Relaxed crystal structures

BiZn2VO6 (P-1), relaxed in r2SCAN+rVV10:
{"group": "P-1", "cell": {"a": 5.682, "b": 6.849, "c": 6.858, "alpha": 80.12, "beta": 78.99, "gamma": 80.69}, "sites": [["Bi", "2i", 0.2196, 0.2993, 0.2113], ["Zn", "2i", 0.2717, 0.9104, 0.5882], ["Zn", "2i", 0.2802, 0.3887, 0.669], ["V", "2i", 0.2268, 0.8071, 0.1158], ["O", "2i", 0.0108, 0.312, 0.8963], ["O", "2i", 0.1324, 0.6599, 0.6191], ["O", "2i", 0.1353, 0.9859, 0.2809], ["O", "2i", 0.3386, 0.9099, 0.8825], ["O", "2i", 0.3615, 0.1912, 0.4924], ["O", "2i", 0.4432, 0.6212, 0.1947]]}

BiZn2VO6 (P-1), relaxed in r2SCANh:
{"group": "P-1", "cell": {"a": 5.723, "b": 6.854, "c": 6.883, "alpha": 80.31, "beta": 79.12, "gamma": 80.48}, "sites": [["Bi", "2i", 0.2145, 0.2952, 0.2157], ["Zn", "2i", 0.2773, 0.9076, 0.5884], ["Zn", "2i", 0.2784, 0.3872, 0.6726], ["V", "2i", 0.2287, 0.8051, 0.1151], ["O", "2i", 0.0074, 0.313, 0.8933], ["O", "2i", 0.1347, 0.6607, 0.6213], ["O", "2i", 0.1403, 0.9848, 0.2786], ["O", "2i", 0.3359, 0.9056, 0.8832], ["O", "2i", 0.3575, 0.1906, 0.4934], ["O", "2i", 0.4446, 0.6237, 0.1947]]}

DyVO4 (I41/amd), relaxed in r2SCAN+rVV10:
{"group": "I4_1/amd", "origin": 2, "cell": {"a": 7.098, "c": 6.267}, "sites": [["Dy", "4a", 0, 0.75, 0.125], ["V", "4b", 0, 0.25, 0.375], ["O", "16h", 0, 0.0653, 0.201]]}

Zn3V2O8 (Cmce), relaxed in r2SCAN+rVV10:
{"group": "Cmce", "cell": {"a": 6.024, "b": 11.502, "c": 8.23}, "sites": [["Zn", "4a", 0, 0, 0], ["Zn", "8e", 0.25, 0.1358, 0.25], ["V", "8f", 0, 0.1224, 0.6202], ["O", "8f", 0, -0.0001, 0.7538], ["O", "8f", 0, 0.2507, 0.2297], ["O", "16g", 0.2301, 0.1188, 0.5015]]}
